Relaxed structures: Pm-3m TmAu(100) on P63mc CdS(10-10)

7 cells of TmAu(100) on 3 of CdS(10-10), with [012] along [1-21-3]; the film is strained by +1.2% and −3.6% in the plane and +1.5% along its normal. The learned potential PET-MAD placed the film on the substrate, for up to three pairs of terminations. DFT then relaxed up to 6 Å on each side of the interface, with the rest of the substrate held and the rest of the film rigid, and the same atoms of each slab alone.

The interface (28 Au, 36 Cd, 36 S and 28 Tm atoms), relaxed in r2SCAN+rVV10:
128
Lattice="4.1492 6.7608 0 -8.2985 6.7608 0 0 0 48" pbc="T T F"
S -2.075 4.019 6.783
S 2.075 4.019 6.783
S -2.075 10.78 6.783
Cd -6.221 6.305 7.535
Cd -2.071 6.305 7.535
Cd 2.078 6.305 7.535
Cd 0 3.365 8.024
Cd -4.149 10.125 8.024
Cd 0 10.125 8.024
S 0.002 0.775 8.172
S -4.147 7.536 8.172
S 0.002 7.536 8.172
S -4.149 4.176 10.489
S 0 4.177 10.489
S -4.149 10.937 10.489
Cd -4.149 6.713 10.591
Cd 0 6.713 10.591
Cd -4.149 13.474 10.591
Cd -2.075 3.383 11.715
Cd 2.075 3.383 11.715
S -6.224 7.603 11.715
S -2.075 7.603 11.715
S 2.075 7.603 11.715
Cd -2.075 10.144 11.715
S -2.075 4.223 14.111
S 2.075 4.223 14.111
Cd -6.224 6.764 14.111
Cd -2.075 6.763 14.111
Cd 2.075 6.764 14.111
S -2.075 10.983 14.111
S 0 0.842 15.309
Cd -4.149 3.383 15.309
Cd 0 3.383 15.309
S -4.149 7.603 15.309
S 0 7.603 15.309
Cd -4.149 10.144 15.309
Cd 0 0.003 17.704
S -4.149 4.223 17.704
S 0 4.223 17.704
Cd -4.149 6.763 17.704
Cd 0 6.764 17.704
S -4.149 10.983 17.704
Cd -2.075 3.383 18.902
Cd 2.075 3.383 18.902
S -6.224 7.603 18.902
S -2.075 7.603 18.902
S 2.075 7.603 18.902
Cd -2.075 10.144 18.902
S -2.075 4.223 21.298
S 2.075 4.223 21.298
Cd -6.224 6.764 21.298
Cd -2.075 6.763 21.298
Cd 2.075 6.764 21.298
S -2.075 10.983 21.298
Cd 0.006 3.33 22.453
Cd -4.132 3.398 22.479
S -4.147 7.636 22.515
S 0.011 7.625 22.485
Cd -4.137 10.181 22.546
S -0.001 0.763 22.623
S -0.331 4.251 24.741
S -4.414 4.426 24.722
Cd 3.53 6.407 24.801
Cd 0.023 6.727 24.851
Cd -4.057 6.945 24.933
S -4.565 10.699 25.026
S -1.854 7.784 26.218
Cd -2.425 4.146 26.326
Cd -2.228 10.552 26.285
S 1.94 7.625 26.357
Cd 1.34 3.505 26.499
S -5.213 7.302 27.248
Tm 0.006 8.923 28.198
Tm 1.94 6.024 28.52
Tm -2.759 6.726 28.518
Tm -4.422 9.793 28.46
Tm -7.457 7.928 28.737
Tm -0.885 3.978 28.944
Tm -5.756 5.072 28.936
Au -0.35 6.629 30.053
Au -4.13 12.162 30.133
Au -1.697 1.522 30.248
Au -2.161 9.153 30.213
Au -3.378 4.319 30.378
Au 1.601 3.464 30.462
Au -5.062 7.495 30.641
Tm 1.96 5.91 32.133
Tm -2.665 6.81 32.102
Tm -7.522 7.832 32.131
Tm 0.204 8.796 32.111
Tm -0.941 3.956 32.223
Tm -5.674 4.973 32.227
Tm -4.405 9.836 32.16
Au -1.536 1.565 33.931
Au 1.427 3.497 33.931
Au -3.315 4.463 33.931
Au -0.351 6.394 33.931
Au -5.093 7.36 33.931
Au -2.129 9.292 33.931
Au -3.907 12.189 33.931
Tm -0.944 3.98 35.712
Tm -5.686 4.945 35.712
Tm 2.02 5.911 35.712
Tm -2.722 6.877 35.712
Tm -7.464 7.843 35.712
Tm 0.242 8.809 35.712
Tm -4.5 9.774 35.712
Au -1.536 1.57 37.542
Au 1.427 3.502 37.542
Au -3.315 4.468 37.542
Au -0.351 6.4 37.542
Au -5.093 7.365 37.542
Au -2.129 9.297 37.542
Au -3.907 12.194 37.542
Tm -0.948 3.975 39.401
Tm -5.69 4.941 39.401
Tm 2.015 5.907 39.401
Tm -2.727 6.872 39.401
Tm -7.469 7.838 39.401
Tm 0.237 8.804 39.401
Tm -4.505 9.77 39.401
Au -1.543 1.563 41.056
Au 1.42 3.495 41.056
Au -3.322 4.461 41.056
Au -0.358 6.393 41.056
Au -5.1 7.358 41.056
Au -2.136 9.29 41.056
Au -3.914 12.187 41.056

The strained slab of Pm-3m TmAu(100) alone (28 Au and 28 Tm atoms), relaxed in r2SCAN+rVV10:
56
Lattice="4.1492 6.7608 0 -8.2985 6.7608 0 0 0 25.92" pbc="T T F"
Tm -1.003 3.965 6.936
Tm -5.736 4.918 6.93
Tm -2.78 6.862 6.941
Tm -7.521 7.823 6.923
Tm 0.198 8.782 6.941
Tm 1.968 5.885 6.952
Tm -4.556 9.757 6.953
Au -1.58 1.549 8.47
Au 1.36 3.464 8.468
Au -3.371 4.444 8.47
Au -0.409 6.373 8.471
Au -5.159 7.33 8.458
Au -2.175 9.273 8.466
Au -3.948 12.181 8.469
Tm -0.998 3.959 10.383
Tm -5.739 4.922 10.382
Tm 1.968 5.888 10.382
Tm -2.778 6.857 10.381
Tm -7.516 7.822 10.382
Tm 0.19 8.786 10.382
Tm -4.554 9.753 10.38
Au -1.59 1.543 12.141
Au 1.374 3.475 12.141
Au -3.368 4.441 12.141
Au -0.404 6.373 12.141
Au -5.146 7.338 12.141
Au -2.183 9.27 12.141
Au -3.961 12.168 12.141
Tm -0.997 3.958 13.921
Tm -5.739 4.924 13.921
Tm 1.967 5.89 13.921
Tm -2.775 6.856 13.921
Tm -7.517 7.821 13.921
Tm 0.188 8.787 13.921
Tm -4.554 9.753 13.921
Au -1.59 1.549 15.751
Au 1.374 3.48 15.751
Au -3.368 4.446 15.751
Au -0.404 6.378 15.751
Au -5.146 7.344 15.751
Au -2.182 9.275 15.751
Au -3.961 12.173 15.751
Tm -1.002 3.953 17.611
Tm -5.744 4.919 17.611
Tm 1.962 5.885 17.611
Tm -2.78 6.851 17.611
Tm -7.522 7.817 17.611
Tm 0.184 8.782 17.611
Tm -4.558 9.748 17.611
Au -1.597 1.542 19.266
Au 1.367 3.473 19.266
Au -3.375 4.439 19.266
Au -0.411 6.371 19.266
Au -5.153 7.337 19.266
Au -2.189 9.268 19.266
Au -3.968 12.166 19.266

The interface (28 Au, 36 Cd, 36 S and 28 Tm atoms), relaxed in r2SCAN+rVV10:
128
Lattice="4.1492 6.7608 0 -8.2985 6.7608 0 0 0 48" pbc="T T F"
S -2.075 4.019 6.97
S 2.075 4.019 6.97
S -2.075 10.78 6.97
Cd -6.221 6.305 7.722
Cd -2.071 6.305 7.722
Cd 2.078 6.305 7.722
Cd 0 3.365 8.21
Cd -4.149 10.125 8.21
Cd 0 10.125 8.21
S 0.002 0.775 8.359
S -4.147 7.536 8.359
S 0.002 7.536 8.359
S -4.149 4.176 10.675
S 0 4.177 10.675
S -4.149 10.937 10.675
Cd -4.149 6.713 10.778
Cd 0 6.713 10.778
Cd -4.149 13.474 10.778
Cd -2.075 3.383 11.902
Cd 2.075 3.383 11.902
S -6.224 7.603 11.902
S -2.075 7.603 11.902
S 2.075 7.603 11.902
Cd -2.075 10.144 11.902
S -2.075 4.223 14.297
S 2.075 4.223 14.297
Cd -6.224 6.764 14.297
Cd -2.075 6.763 14.297
Cd 2.075 6.764 14.297
S -2.075 10.983 14.297
S 0 0.842 15.495
Cd -4.149 3.383 15.495
Cd 0 3.383 15.495
S -4.149 7.603 15.495
S 0 7.603 15.495
Cd -4.149 10.144 15.495
Cd 0 0.003 17.891
S -4.149 4.223 17.891
S 0 4.223 17.891
Cd -4.149 6.763 17.891
Cd 0 6.764 17.891
S -4.149 10.983 17.891
Cd -2.075 3.383 19.089
Cd 2.075 3.383 19.089
S -6.224 7.603 19.089
S -2.075 7.603 19.089
S 2.075 7.603 19.089
Cd -2.075 10.144 19.089
S -2.075 4.223 21.484
S 2.075 4.223 21.484
Cd -6.224 6.764 21.484
Cd -2.075 6.763 21.484
Cd 2.075 6.764 21.484
S -2.075 10.983 21.484
S 0.005 0.86 22.634
Cd -4.15 3.404 22.701
Cd -0.001 3.395 22.68
S -4.138 7.581 22.714
S -0.012 7.621 22.657
Cd -4.143 10.121 22.659
Cd -8.223 6.778 25.013
Cd -0.033 6.766 25.027
S -4.196 11.006 25.041
S -4.255 4.187 25.111
S -0.074 4.229 25.062
Cd -4.06 6.726 25.105
S 2.087 7.695 26.041
S -6.174 7.67 26.208
Cd 2.012 3.531 26.362
Cd -2.139 3.51 26.464
S -2.027 7.33 26.537
Cd -2.221 10.659 26.604
Au -1.515 5.504 28.421
Au -6.241 6.449 28.431
Au -3.195 8.687 28.445
Au 0.258 2.754 28.476
Au -4.29 3.746 28.504
Au 1.671 7.595 28.465
Au -4.888 11.452 28.483
Tm 0.94 5.158 29.902
Tm -0.811 8.055 29.92
Tm -5.583 9.029 29.908
Tm -3.808 6.131 29.998
Tm -0.204 0.307 30.111
Tm -1.992 3.205 30.127
Tm -2.583 10.951 30.108
Au -1.379 5.757 31.829
Au -5.047 11.396 31.849
Au 0.445 2.79 31.922
Au -4.372 3.685 31.921
Au -6.085 6.727 31.893
Au 1.475 7.474 31.865
Au -3.178 8.476 31.916
Tm -0.217 0.337 33.635
Tm -1.995 3.234 33.635
Tm 0.969 5.166 33.635
Tm -3.773 6.131 33.635
Tm -0.809 8.063 33.635
Tm -5.551 9.029 33.635
Tm -2.587 10.961 33.635
Au 0.376 2.751 35.415
Au -4.366 3.717 35.415
Au -1.402 5.649 35.415
Au -6.144 6.614 35.415
Au 1.562 7.58 35.415
Au -3.18 8.546 35.415
Au -4.958 11.444 35.415
Tm -0.216 0.335 37.264
Tm -1.995 3.233 37.264
Tm 0.969 5.164 37.264
Tm -3.773 6.13 37.264
Tm -0.809 8.062 37.264
Tm -5.551 9.027 37.264
Tm -2.587 10.959 37.264
Au 0.372 2.753 39.187
Au -4.37 3.719 39.187
Au -1.406 5.65 39.187
Au -6.148 6.616 39.187
Au 1.558 7.582 39.187
Au -3.184 8.548 39.187
Au -4.963 11.445 39.187
Tm -0.218 0.338 40.887
Tm -1.997 3.235 40.887
Tm 0.967 5.167 40.887
Tm -3.775 6.133 40.887
Tm -0.811 8.065 40.887
Tm -5.553 9.03 40.887
Tm -2.589 10.962 40.887

The strained slab of Pm-3m TmAu(100) alone (28 Au and 28 Tm atoms), relaxed in r2SCAN+rVV10:
56
Lattice="4.1492 6.7608 0 -8.2985 6.7608 0 0 0 25.6" pbc="T T F"
Au 0.349 2.738 6.675
Au -4.393 3.704 6.675
Au -1.429 5.636 6.675
Au -6.171 6.601 6.675
Au 1.535 7.567 6.675
Au -3.208 8.533 6.675
Au -4.986 11.431 6.675
Tm -0.243 0.323 8.201
Tm -2.022 3.221 8.201
Tm 0.942 5.153 8.201
Tm -3.8 6.118 8.201
Tm -0.836 8.05 8.201
Tm -5.578 9.016 8.201
Tm -2.614 10.947 8.201
Au 0.351 2.739 10.12
Au -4.392 3.705 10.12
Au -1.428 5.637 10.12
Au -6.17 6.603 10.12
Au 1.536 7.569 10.12
Au -3.206 8.534 10.12
Au -4.984 11.432 10.12
Tm -0.242 0.324 11.846
Tm -2.02 3.222 11.846
Tm 0.944 5.153 11.846
Tm -3.798 6.119 11.846
Tm -0.834 8.051 11.846
Tm -5.576 9.017 11.846
Tm -2.613 10.948 11.846
Au 0.351 2.739 13.626
Au -4.391 3.704 13.626
Au -1.427 5.636 13.626
Au -6.169 6.602 13.626
Au 1.537 7.568 13.626
Au -3.205 8.534 13.626
Au -4.984 11.431 13.626
Tm -0.242 0.323 15.475
Tm -2.02 3.22 15.475
Tm 0.944 5.152 15.475
Tm -3.798 6.118 15.475
Tm -0.834 8.049 15.475
Tm -5.576 9.015 15.475
Tm -2.613 10.947 15.475
Au 0.347 2.74 17.398
Au -4.395 3.706 17.398
Au -1.431 5.638 17.398
Au -6.173 6.604 17.398
Au 1.532 7.57 17.398
Au -3.209 8.535 17.398
Au -4.988 11.433 17.398
Tm -0.243 0.326 19.098
Tm -2.022 3.223 19.098
Tm 0.942 5.155 19.098
Tm -3.8 6.12 19.098
Tm -0.836 8.052 19.098
Tm -5.578 9.018 19.098
Tm -2.615 10.95 19.098
